Relaxed structures from a DFT study of the aqueous oxidation of the Ge-Ge bond of GeH2(GeH3)-GeH3 (a cluster model of germanium) by H2O2 with HF; 3 further explicit waters, its parts already together, one-step oxidation

They can include metastable forms and fragments. Learned potentials proposed many of the starting structures.

The reactants' complex (1 F, 3 Ge, 17 H and 5 O atoms, singlet), relaxed in B3LYP-D4 in a continuum of water:
26
pbc="F F F"
Ge -0.414 2.657 1.729
Ge 1.296 1.038 1.105
Ge 2.205 1.563 -1.095
O -3.377 -1.323 0.958
O -2.526 -0.196 1.252
F -1.505 -3.239 0.714
O 2.262 -2.274 -0.709
O -1.51 0.168 -1.27
O -0.398 -2.331 -1.178
H -1.5 2.754 0.639
H 0.221 4.054 1.895
H -1.096 2.279 3.061
H 2.439 1.076 2.145
H 0.712 -0.389 1.117
H 1.085 1.558 -2.159
H 2.842 2.969 -1.088
H 3.284 0.551 -1.537
H -2.738 -2.077 0.94
H -2.167 0.04 0.359
H -0.983 -2.845 -0.13
H 2.362 -1.91 0.186
H 2.711 -1.628 -1.277
H -0.878 0.895 -1.398
H -2.178 0.285 -1.964
H 0.583 -2.272 -1.025
H -0.732 -1.404 -1.27

The products' complex (1 F, 3 Ge, 17 H and 5 O atoms, singlet), relaxed in B3LYP-D4 in a continuum of water:
26
pbc="F F F"
Ge -2.349 1.861 1.305
Ge -0.962 2.406 -0.616
Ge 1.381 0.853 -2.225
O 0.215 1.006 -0.82
O -1.031 -1.506 -0.607
F 2.819 -1.59 0.811
O 1.237 0.057 1.475
O -0.871 -1.521 2.114
O 1.324 -2.929 -1.052
H -1.48 1.729 2.568
H -3.373 2.993 1.511
H -3.098 0.54 1.058
H -1.737 2.498 -1.948
H -0.088 3.666 -0.436
H 0.693 -0.039 -3.269
H 1.633 2.276 -2.749
H 2.637 0.205 -1.631
H 0.882 0.467 0.637
H -0.686 -0.591 -0.715
H -0.247 -2.07 -0.8
H 2.125 -0.843 1.111
H 0.468 -0.462 1.836
H -1.06 -1.575 1.141
H -1.629 -1.047 2.491
H 1.916 -2.519 -0.384
H 1.279 -3.865 -0.806

A reactant or product on its own (1 F, 9 H and 5 O atoms, singlet), relaxed in B3LYP-D4 in a continuum of water:
15
pbc="F F F"
F 1.465 -0.196 2.011
O -0.171 0.673 -1.413
O 2.185 0.13 -0.261
O -1.818 -1.325 -0.615
O -1.061 1.588 1.027
O -1.168 0.275 1.612
H -0.772 1.391 0.099
H -0.76 -0.122 -1.369
H 2.574 -0.677 -0.637
H 1.797 -0.076 1.041
H -1.656 -0.912 0.262
H -0.236 0.073 1.87
H -1.437 -2.214 -0.55
H 1.361 0.313 -0.791
H -0.305 1.079 -2.283
